Relaxed structures from a DFT study of an O vacancy near the interface of amorphous HfO2 on amorphous InGaZnO4

They can include metastable forms and reference structures, such as a clean host or a free molecule. Learned potentials proposed many of the starting structures, and made any amorphous part.

A reaction's end (Ga20HHf40In20O159Zn20, charge +1), relaxed in r2SCAN:
260
Lattice="11 0 0 0 11 0 0 0 26.3517" pbc="T T T"
O 7.92 1.049 0.054
O 6.104 8.397 0.131
In 1.772 9.303 0.315
O 5.218 0.077 0.454
O 4.418 5.698 0.472
Ga 0.881 4.346 0.749
O 3.5 8.268 0.69
O 10.348 5.556 0.847
In 9.538 2.186 0.95
Zn 5.26 2.017 1.024
O 0.278 7.931 1.139
Zn 7.002 7.505 1.646
O 7.647 9.819 1.553
O 7.204 5.448 1.699
In 4.883 9.598 1.857
In 9.722 9.598 1.887
O 0.767 10.303 1.87
In 1.888 1.062 1.963
O 0.769 2.866 2.012
O 1.86 5.408 1.978
Zn 7.307 0.633 2.107
O 3.68 2.166 2.195
In 3.679 6.618 2.249
O 8.844 7.494 2.247
O 6.686 2.465 2.307
Ga 9.012 5.532 2.257
Ga 0.712 6.807 2.541
O 9.302 0.856 2.652
O 9.246 3.682 2.676
O 5.388 7.788 2.808
O 3.223 10.47 2.832
Zn 2.983 3.791 2.894
Zn 6.219 4.228 2.946
O 2.037 7.878 3.156
O 5.856 10.914 3.402
O 4.517 4.925 3.461
O 10.475 5.959 3.634
Ga 1.647 9.658 3.633
Zn 4.224 0.958 3.746
In 0.126 3.877 3.834
Zn 8.187 2.481 3.905
O 10.374 9.33 3.938
O 1.257 0.656 4.111
O 7.648 6.069 4.406
In 9.141 7.652 4.506
In 10.222 0.418 4.632
O 2.029 4.044 4.561
In 5.787 7.291 4.805
Ga 6.85 10.434 4.848
O 6.737 3.334 4.967
O 3.677 6.9 4.976
O 7.325 8.715 4.97
O 8.177 0.735 5.211
O 10.214 2.654 5.206
O 3.742 1.789 5.397
In 3.656 4.881 5.541
O 2.137 9.521 5.474
Ga 7.275 4.896 5.771
In 2.037 0.697 6.145
Zn 5.436 2.197 6.068
Ga 3.038 8.083 6.192
O 5.989 0.115 6.336
O 5.672 5.68 6.296
O 9.959 7.602 6.421
O 10.998 10.815 6.522
O 4.808 8.511 6.762
Zn 0.406 8.884 6.787
Ga 10.612 3.151 6.966
Ga 7.752 0.977 7.093
O 8.466 4.926 7.131
O 0.18 4.876 7.217
O 3.259 4.59 7.544
Ga 9.837 6.146 7.507
O 1.834 7.565 7.456
Ga 4.933 10.181 7.537
O 0.981 2.006 7.667
O 9.182 2.183 7.715
O 6.472 2.251 7.69
Zn 5.633 6.97 7.786
O 3.224 10.867 7.765
Zn 1.721 5.723 8.116
O 8.505 10.598 8.051
In 10.378 0.506 8.488
O 7.273 7.257 8.726
In 7.794 3.629 8.755
O 0.657 9.768 8.899
Ga 4.249 4.633 9.133
O 5.86 10.439 9.081
Zn 2.022 2.428 9.205
O 10.41 6.894 9.169
O 4.487 6.578 9.293
In 7.643 9.174 9.274
Ga 2.43 10.202 9.316
Zn 5.587 1.575 9.438
O 6.108 4.65 9.468
O 3.915 2.796 9.6
O 9.524 4.29 9.666
Ga 10.95 8.481 10.028
O 3.651 9.045 10.015
O 2.382 5.496 10.083
O 7.251 2.246 10.305
O 2.191 0.658 10.399
O 9.963 1.019 10.512
Ga 3.151 7.252 10.513
Ga 9.714 5.851 10.556
In 6.361 6.483 10.6
O 9.325 9.104 10.621
O 1.086 2.96 10.875
Ga 5.008 9.892 11.045
O 1.413 8.009 11.056
O 6.533 8.756 11.14
O 5.192 0.723 11.218
In 8.02 0.77 11.482
In 10.019 3.085 11.54
O 8.31 6.483 11.514
Zn 0.619 0.608 11.567
In 3.558 1.893 11.617
Ga 1.705 4.543 11.582
O 10.997 5.402 11.822
O 4.437 6.869 11.926
Zn 7.422 3.467 11.967
O 3.426 3.941 12.165
O 6.285 4.966 12.401
In 8.503 8.406 12.504
O 0.379 10.033 12.608
Ga 4.504 5.244 12.796
O 4.318 9.604 12.777
Ga 1.037 8.372 12.916
O 8.156 10.484 13.057
O 10.739 1.583 13.219
O 7.092 1.927 13.165
O 1.966 6.689 13.345
Zn 5.41 8.171 13.329
O 2.688 1.203 13.379
O 10.353 7.604 13.394
O 1.089 3.998 13.557
Zn 7.532 5.768 13.819
Hf 0.117 5.771 13.897
O 7.137 7.622 13.889
Zn 10.138 10.734 13.853
Zn 3.222 10.425 14.057
Hf 1.267 2.208 14.365
H 6.971 3.495 14.428
O 4.125 5.397 14.621
Hf 7.275 0.768 14.741
O 9.339 5.173 14.683
O 1.839 8.82 14.697
O 6.797 4.25 15.026
Hf 2.852 7.061 15.148
O 4.629 8.004 15.208
O 8.931 10.705 15.441
O 0.608 0.273 15.535
O 5.418 1.908 15.463
O 8.394 2.162 15.743
Hf 4.782 3.791 15.696
O 2.803 3.075 15.799
O 1.163 5.952 15.762
O 6.055 10.514 15.796
O 0.083 2.693 16.048
O 3.153 10.673 15.986
Hf 9.072 3.99 16.238
Hf 9.965 0.994 16.561
Hf 5.806 8.693 16.636
Hf 1.358 9.735 16.623
Hf 4.641 0.667 16.902
O 7.547 7.899 17.025
O 2.436 7.827 17.123
O 10.7 8.147 17.158
Hf 1.664 3.331 17.48
O 5.132 4.286 17.506
O 10.735 4.535 17.495
O 7.964 4.84 17.556
Hf 0.766 6.552 17.691
O 10.428 10.57 17.923
O 5.056 7.327 17.988
O 4.935 9.915 18.149
O 5.959 1.426 18.241
O 3.399 2.05 18.189
Hf 9.012 8.746 18.232
O 9.362 2.11 18.268
O 2.185 10.276 18.346
Hf 6.7 6.131 18.405
O 2.085 5.04 18.563
O 7.98 10.431 18.745
O 0.93 2.152 18.877
Hf 3.52 8.508 19.011
Hf 5.145 3.145 19.26
Hf 10.087 3.81 19.387
O 10.667 5.99 19.43
O 8.095 7.2 19.351
O 1.652 7.649 19.585
Hf 9.675 0.554 19.651
Hf 2.514 0.816 19.744
O 5.805 5.184 19.867
Hf 6.45 0.376 19.968
O 10.021 8.701 20.027
O 6.825 2.491 20.297
O 8.606 4.72 20.325
O 4.532 1.272 20.415
Hf 1.503 5.722 20.512
O 0.472 0.122 20.623
O 3.041 9.904 20.579
O 4.257 7.576 20.653
O 9.726 2.282 20.811
O 4.011 3.809 20.822
O 0.508 4.037 20.878
Hf 9.32 6.614 20.956
O 8.225 0.242 21.073
Hf 0.721 9.097 21.113
O 6.063 9.904 21.449
O 2.26 1.91 21.478
Hf 4.7 5.69 21.676
Hf 7.667 3.576 21.804
O 0.242 6.961 21.802
Hf 0.394 2.195 21.996
O 8.036 7.783 21.956
O 2.618 5.956 22.104
O 6.554 5.179 22.337
Hf 4.207 9.195 22.268
Hf 4.14 2.319 22.383
Hf 7.966 9.74 22.46
O 2.114 8.689 22.587
O 10.174 9.509 22.589
O 4.082 0.19 22.846
O 8.988 5.427 22.751
O 6.206 2.445 22.885
O 5.134 7.36 23.081
O 8.777 2.827 23.335
O 4.195 4.27 23.259
O 0.642 0.774 23.507
O 0.472 3.371 23.591
Hf 7.278 6.692 23.586
Hf 1.567 6.998 23.556
O 8.568 0.033 24.049
O 7.25 8.741 24.137
O 3.29 2.079 24.323
Hf 9.722 4.402 24.421
O 3.994 9.228 24.499
Hf 10.441 10.386 24.455
O 6.155 0.302 24.563
Hf 7.309 2.006 24.621
O 0.125 6.007 24.618
O 2.993 6.333 24.759
Hf 4.152 0.203 24.89
O 5.929 5.842 24.923
O 0.666 8.6 24.927
Hf 1.24 2.02 25.075
Hf 4.011 4.357 25.235
O 8.566 6.304 25.16
Hf 4.636 7.418 25.369
O 5.587 3.061 25.742
O 8.244 3.617 25.653
Hf 7.297 10.028 25.818
Hf 10.183 7.251 25.92
O 9.326 9.211 25.938
O 10.821 0.759 25.962
O 10.763 3.295 25.957
O 2.276 3.675 26.043
O 2.413 0.36 26.128
Zn 6.824 4.788 26.302

A reaction's end (Ga20HHf40In20O159Zn20, charge +1), relaxed in r2SCAN:
260
Lattice="11 0 0 0 11 0 0 0 26.3517" pbc="T T T"
O 7.89 1.045 0.042
O 6.079 8.398 0.076
In 1.733 9.336 0.23
O 4.373 5.732 0.446
O 5.201 0.082 0.459
Ga 0.872 4.364 0.723
O 3.449 8.289 0.683
In 9.519 2.183 0.913
O 10.377 5.616 0.883
Zn 5.264 2.025 1.002
O 0.228 7.986 1.111
O 7.637 9.785 1.525
Zn 7.023 7.537 1.584
O 7.202 5.449 1.707
In 4.856 9.586 1.834
O 0.757 10.316 1.843
In 1.897 1.062 1.925
In 9.71 9.586 1.876
O 0.788 2.874 1.993
O 1.861 5.4 1.968
Zn 7.291 0.592 2.093
O 3.685 2.163 2.184
In 3.665 6.622 2.246
O 6.675 2.42 2.336
Ga 9.012 5.537 2.262
O 8.825 7.487 2.306
Ga 0.673 6.794 2.465
O 9.283 0.847 2.646
O 9.25 3.677 2.652
O 5.409 7.771 2.763
O 3.216 10.472 2.822
Zn 2.949 3.787 2.852
Zn 6.24 4.197 2.91
O 1.999 7.848 3.139
O 4.537 4.865 3.416
O 5.868 10.865 3.416
O 10.493 5.953 3.642
Ga 1.628 9.638 3.57
Zn 4.259 0.958 3.709
In 0.131 3.866 3.804
Zn 8.19 2.461 3.877
O 10.389 9.304 3.936
O 1.238 0.655 4.089
O 7.751 6 4.518
In 10.219 0.386 4.614
O 2.03 4.043 4.561
In 9.199 7.616 4.554
In 5.886 7.218 4.725
O 3.768 6.856 4.866
Ga 6.864 10.403 4.867
O 6.785 3.309 5.006
O 7.367 8.685 4.984
O 8.196 0.708 5.236
O 10.196 2.649 5.187
O 3.781 1.757 5.382
O 2.15 9.488 5.404
In 3.741 4.826 5.463
Ga 7.324 4.828 5.883
Ga 3.078 8.045 6.043
In 2.072 0.634 6.07
Zn 5.458 2.186 6.085
O 5.715 5.66 6.286
O 6.006 0.112 6.353
O 9.951 7.513 6.532
O 0.011 10.72 6.497
O 4.813 8.508 6.687
Zn 0.447 8.784 6.779
Ga 10.655 3.054 6.933
Ga 7.765 0.994 7.104
O 1.889 7.429 7.28
O 0.102 4.77 7.391
O 8.376 4.884 7.398
O 1.038 1.929 7.55
O 3.383 4.478 7.465
Ga 4.904 10.16 7.495
O 6.509 2.284 7.703
Ga 9.784 6.093 7.651
Zn 5.667 7.026 7.687
O 3.171 10.757 7.722
O 9.243 2.159 7.787
Zn 1.81 5.596 7.876
O 8.494 10.591 8.047
In 10.447 0.354 8.435
O 7.278 7.294 8.699
O 0.632 9.456 8.827
In 7.873 3.468 8.946
Zn 2.089 2.219 9.088
Ga 4.308 4.567 9.119
O 5.781 10.428 9.07
O 4.585 6.483 9.183
In 7.616 9.224 9.286
Ga 2.379 10.024 9.261
Zn 5.511 1.408 9.449
O 10.276 6.551 9.428
O 3.966 2.73 9.519
O 2.424 5.504 9.846
O 6.125 4.504 9.948
O 3.671 8.954 9.998
Ga 10.935 8.245 10.07
O 2.116 0.493 10.267
O 7.184 1.952 10.274
O 10.168 0.826 10.401
Ga 3.21 7.184 10.446
In 6.355 6.613 10.536
O 9.324 8.958 10.599
O 8.926 3.901 10.738
O 1.374 2.794 10.85
Ga 9.67 5.543 10.914
O 1.444 7.887 11.093
O 6.527 8.778 11.1
Ga 4.965 9.867 11.101
Ga 1.72 4.521 11.216
O 4.99 0.707 11.306
In 8.421 0.79 11.399
In 3.351 1.929 11.538
Zn 6.747 3.394 11.63
Zn 0.656 0.663 11.659
O 8.199 6.386 11.695
O 4.526 6.762 11.796
O 0.195 5.252 11.95
O 3.329 4.041 12.105
In 8.606 8.428 12.52
O 0.254 9.937 12.616
O 4.324 9.451 12.824
Ga 4.352 5.305 12.867
O 7.648 2.095 12.964
H 0.978 3.309 12.978
Ga 1.045 8.319 12.96
O 8.119 10.51 12.999
O 6.062 4.53 13.086
O 2.452 0.994 13.169
In 9.429 3.324 13.226
O 10.651 1.57 13.314
O 10.425 7.401 13.379
O 2.093 6.71 13.49
Zn 7.623 5.81 13.601
Zn 5.584 8.385 13.675
O 1.197 3.68 13.846
O 7.258 7.673 13.883
Zn 10.05 10.705 13.892
Hf 0.392 5.685 14.068
Zn 3.218 10.312 14.056
Hf 7.234 0.9 14.64
O 4.289 5.597 14.719
Hf 1.475 1.696 14.759
O 1.858 8.847 14.771
O 5.534 2.268 15.139
Hf 3.033 7.194 15.33
Hf 5.642 4.246 15.372
O 7.444 5.015 15.422
O 0.35 0.084 15.507
O 4.715 8.307 15.476
O 8.685 10.791 15.462
O 8.357 2.325 15.659
O 10.181 5.8 15.732
O 5.834 10.825 15.725
O 2.906 0.12 15.812
O 1.66 5.681 15.82
O 2.844 2.711 15.913
O 0.085 2.586 16.083
Hf 9.13 4.186 16.284
Hf 9.796 1.056 16.579
Hf 4.429 1.267 16.576
Hf 1.17 9.635 16.724
O 7.491 7.774 16.947
Hf 5.959 9.099 16.973
O 10.691 8.158 17.088
O 2.341 7.851 17.182
O 5.462 4.415 17.332
Hf 0.53 6.334 17.406
Hf 1.698 3.312 17.548
O 10.825 4.318 17.67
O 10.264 10.527 17.844
O 5.85 1.559 18.023
O 8.254 4.637 17.965
O 5.105 7.537 18.059
Hf 6.693 6.143 18.223
Hf 8.943 8.666 18.166
O 9.256 1.942 18.327
O 3.429 2.288 18.301
O 7.466 10.068 18.286
O 2.106 10.305 18.304
O 4.816 10.12 18.414
O 2.044 5.152 18.543
O 0.958 1.983 18.795
Hf 3.467 8.549 19.039
Hf 5.202 3.266 19.176
O 10.546 6.155 19.318
O 8.079 7.172 19.309
Hf 9.81 3.727 19.36
Hf 6.251 0.285 19.687
Hf 9.813 0.402 19.697
Hf 2.552 0.831 19.72
O 1.617 7.802 19.719
O 5.768 5.324 19.763
O 9.942 9.056 19.946
O 6.807 2.542 20.194
O 4.547 1.288 20.378
Hf 1.349 5.805 20.375
O 8.601 4.74 20.537
O 2.976 9.944 20.605
O 8.106 0.078 20.691
O 0.569 0.167 20.682
O 0.38 4.071 20.741
O 4.207 7.628 20.685
O 9.718 2.167 20.806
O 4.131 3.838 20.806
Hf 9.234 6.631 20.973
Hf 0.751 9.116 21.096
O 2.271 2.018 21.397
O 5.971 9.951 21.411
Hf 4.63 5.744 21.621
Hf 7.481 3.58 21.793
O 0.126 7.045 21.765
Hf 0.399 2.275 21.922
O 7.921 7.838 21.878
O 2.506 5.934 21.994
Hf 4.113 2.348 22.342
O 6.483 5.243 22.304
Hf 4.172 9.23 22.27
Hf 7.885 9.796 22.343
O 10.075 9.586 22.54
O 2.078 8.689 22.609
O 4.017 0.229 22.84
O 6.138 2.432 22.894
O 8.922 5.625 22.867
O 5.08 7.408 23.104
O 4.134 4.306 23.226
O 8.684 2.928 23.284
O 0.606 0.838 23.465
O 0.4 3.429 23.549
Hf 1.518 6.969 23.484
Hf 7.226 6.757 23.587
O 8.505 0.149 23.944
O 7.249 8.808 24.075
O 3.255 2.127 24.301
Hf 9.674 4.431 24.389
Hf 10.37 10.443 24.375
O 3.942 9.274 24.52
O 6.111 0.323 24.561
Hf 7.294 2.008 24.606
O 0.069 6.038 24.604
O 2.939 6.346 24.71
Hf 4.116 0.25 24.874
O 5.879 5.845 24.896
O 0.6 8.641 24.877
Hf 1.199 2.064 25.034
Hf 4.002 4.359 25.199
O 8.472 6.368 25.265
Hf 4.564 7.427 25.351
O 5.569 3.068 25.73
O 8.233 3.614 25.655
Hf 7.254 10.035 25.781
O 10.776 0.807 25.92
O 10.738 3.344 25.944
Hf 10.143 7.299 25.88
O 9.284 9.268 25.881
O 2.255 3.702 26.013
O 2.375 0.408 26.115
Zn 6.852 4.86 26.265

A reaction's end (Ga20HHf40In20O159Zn20, charge +1), relaxed in r2SCAN:
260
Lattice="11 0 0 0 11 0 0 0 26.3517" pbc="T T T"
O 7.864 1.051 0.056
O 6.048 8.412 0.107
In 1.718 9.334 0.23
O 4.37 5.72 0.44
O 5.176 0.1 0.466
Ga 0.881 4.354 0.724
O 3.431 8.284 0.672
In 9.519 2.188 0.883
O 10.392 5.622 0.904
Zn 5.235 2.038 0.989
O 0.211 7.988 1.123
O 7.63 9.792 1.539
Zn 6.987 7.53 1.597
O 7.188 5.456 1.682
In 4.839 9.585 1.823
In 1.892 1.065 1.913
In 9.702 9.587 1.862
O 0.751 10.318 1.855
O 0.767 2.865 1.994
O 1.847 5.381 2.003
Zn 7.265 0.613 2.067
O 3.67 2.179 2.204
Ga 8.998 5.538 2.248
In 3.635 6.622 2.202
O 6.625 2.448 2.345
O 8.794 7.483 2.313
Ga 0.653 6.792 2.475
O 9.252 0.892 2.649
O 9.233 3.691 2.642
O 5.356 7.767 2.783
O 3.211 10.469 2.842
Zn 2.963 3.798 2.912
Zn 6.176 4.236 2.855
O 1.989 7.843 3.147
O 5.857 10.881 3.408
O 4.521 4.919 3.481
Ga 1.625 9.636 3.582
Zn 4.244 0.964 3.716
O 10.466 5.958 3.655
Zn 8.151 2.473 3.825
In 0.116 3.876 3.789
O 10.34 9.326 3.935
O 1.238 0.644 4.097
O 7.668 6.007 4.503
In 9.13 7.634 4.519
In 10.207 0.413 4.595
O 2.008 4.012 4.606
In 5.791 7.184 4.738
Ga 6.85 10.393 4.849
O 6.802 3.263 5.045
O 3.682 6.841 4.998
O 7.287 8.66 5.004
O 8.191 0.68 5.238
O 10.212 2.665 5.193
O 3.76 1.76 5.402
O 2.086 9.468 5.453
In 3.656 4.821 5.575
Ga 7.285 4.826 5.857
In 2.039 0.654 6.083
Zn 5.463 2.167 6.06
Ga 3.019 8.05 6.161
O 6.007 0.111 6.346
O 5.658 5.602 6.329
O 9.937 7.567 6.472
O 10.987 10.792 6.511
O 4.769 8.51 6.753
Zn 0.401 8.853 6.757
Ga 10.641 3.107 6.931
Ga 7.778 0.996 7.086
O 8.374 4.921 7.342
O 0.11 4.817 7.397
O 1.837 7.505 7.449
Ga 4.91 10.181 7.498
O 1.011 1.972 7.614
O 3.276 4.511 7.618
Ga 9.786 6.136 7.569
O 6.481 2.253 7.722
Zn 5.63 7.003 7.702
O 3.187 10.819 7.734
O 9.219 2.193 7.759
Zn 1.752 5.675 8.097
O 8.513 10.648 8.113
In 10.443 0.466 8.466
O 7.272 7.276 8.669
In 7.784 3.521 8.877
O 0.631 9.628 8.868
Zn 2.156 2.39 9.044
O 5.801 10.432 9.067
O 4.58 6.503 9.248
In 7.618 9.202 9.244
Ga 4.255 4.593 9.261
O 10.353 6.717 9.299
Ga 2.414 10.085 9.261
Zn 5.579 1.426 9.451
O 3.993 2.723 9.576
O 6.125 4.491 10.015
Ga 10.951 8.366 10.047
O 3.665 8.984 10.024
O 2.481 5.49 10.12
O 2.116 0.547 10.307
O 7.281 2.007 10.297
O 9.268 4.01 10.254
O 10.152 1.005 10.502
In 6.377 6.609 10.542
Ga 3.225 7.215 10.529
O 9.319 9.039 10.58
Ga 9.706 5.719 10.731
O 1.425 2.969 10.816
O 1.432 7.935 11.088
O 6.543 8.778 11.076
Ga 4.995 9.876 11.101
O 5.07 0.716 11.284
In 8.29 0.651 11.462
In 3.389 1.866 11.568
In 10.465 2.924 11.569
O 8.23 6.375 11.557
Zn 0.754 0.301 11.671
Ga 1.854 4.58 11.673
Zn 6.687 3.242 11.767
O 0.033 5.144 11.872
O 4.585 6.772 11.885
O 3.554 3.93 12.177
In 8.62 8.369 12.513
O 0.147 9.803 12.631
O 4.35 9.466 12.803
Ga 4.534 5.258 12.902
O 7.558 1.964 12.976
Ga 1.029 8.217 12.97
O 8.17 10.388 13.045
O 10.688 1.531 13.096
O 2.488 0.933 13.209
O 6.221 4.518 13.155
O 10.39 7.326 13.329
O 2.018 6.543 13.394
Zn 5.569 8.229 13.511
O 1.169 3.821 13.551
Zn 7.876 5.684 13.677
H 9.286 4.666 13.77
O 7.247 7.503 13.78
Zn 10.092 10.698 13.941
Hf 0.248 5.594 14.084
Zn 3.266 10.285 14.115
Hf 1.312 2.031 14.452
Hf 7.288 0.958 14.697
O 4.27 5.481 14.733
O 1.855 8.759 14.663
O 5.533 2.235 15.144
Hf 2.978 7.084 15.267
O 4.7 8.158 15.323
Hf 5.685 4.209 15.414
O 0.544 0.243 15.455
O 8.832 10.848 15.452
O 7.405 5.112 15.606
O 8.326 2.346 15.748
O 5.93 10.779 15.73
O 2.76 2.513 15.831
O 1.623 5.602 15.806
O 10.159 5.846 15.806
O 10.981 2.751 15.898
O 3.199 10.693 16.006
Hf 9.123 4.181 16.302
Hf 9.918 1.099 16.576
Hf 4.423 1.195 16.553
Hf 1.278 9.706 16.691
Hf 5.81 8.995 16.792
O 7.48 7.991 16.938
O 2.356 7.823 17.107
O 10.744 8.19 17.076
O 5.425 4.336 17.353
Hf 0.547 6.355 17.411
Hf 1.721 3.316 17.467
O 10.85 4.299 17.666
O 10.463 10.563 17.809
O 5.048 7.395 17.939
O 5.809 1.468 18.02
O 8.277 4.603 18.015
Hf 9.014 8.729 18.134
O 3.438 2.286 18.25
Hf 6.7 6.111 18.205
O 9.306 1.966 18.303
O 2.209 10.253 18.328
O 2.074 5.134 18.525
O 5.041 9.933 18.49
O 7.92 10.378 18.53
O 0.994 1.953 18.651
Hf 3.503 8.492 19.023
Hf 5.189 3.206 19.147
O 8.102 7.176 19.222
O 10.567 6.115 19.31
Hf 9.828 3.75 19.356
Hf 9.66 0.387 19.646
Hf 6.285 0.248 19.733
Hf 2.527 0.822 19.689
O 5.819 5.295 19.747
O 1.639 7.769 19.684
O 9.961 8.962 19.958
O 6.812 2.493 20.152
O 4.528 1.264 20.355
Hf 1.37 5.765 20.36
O 0.507 0.158 20.611
O 8.633 4.757 20.577
O 2.971 9.92 20.604
O 0.42 4.022 20.727
O 4.236 7.594 20.662
O 9.691 2.169 20.769
O 4.144 3.82 20.788
O 8.085 0.161 20.9
Hf 9.244 6.678 20.935
Hf 0.771 9.114 21.048
O 2.251 1.987 21.375
O 5.962 9.921 21.426
Hf 4.651 5.718 21.611
Hf 7.478 3.534 21.741
O 0.148 7.023 21.742
Hf 0.37 2.218 21.889
O 7.887 7.83 21.856
O 2.525 5.923 21.981
Hf 4.099 2.326 22.32
O 6.5 5.204 22.303
Hf 4.165 9.219 22.256
Hf 7.878 9.78 22.389
O 2.067 8.68 22.6
O 10.058 9.555 22.559
O 4.011 0.218 22.833
O 6.128 2.402 22.871
O 8.957 5.679 22.882
O 5.075 7.389 23.091
O 4.136 4.287 23.213
O 8.67 2.922 23.256
O 0.606 0.808 23.456
O 0.381 3.392 23.523
Hf 1.519 6.956 23.456
Hf 7.241 6.733 23.569
O 8.502 0.124 24.001
O 7.246 8.767 24.114
O 3.241 2.114 24.286
Hf 9.683 4.42 24.348
Hf 10.38 10.419 24.372
O 3.943 9.267 24.51
O 6.107 0.3 24.561
Hf 7.283 1.996 24.586
O 0.083 6.022 24.608
O 2.945 6.341 24.7
Hf 4.109 0.242 24.865
O 5.879 5.841 24.887
O 0.599 8.63 24.883
Hf 1.191 2.066 25.012
Hf 4.004 4.354 25.183
O 8.47 6.346 25.288
Hf 4.568 7.425 25.323
O 8.245 3.593 25.633
O 5.567 3.057 25.71
Hf 7.261 10.028 25.791
O 10.772 0.816 25.916
O 10.747 3.361 25.932
Hf 10.147 7.279 25.877
O 9.289 9.257 25.905
O 2.263 3.69 26.014
O 2.369 0.399 26.116
Zn 6.893 4.87 26.227
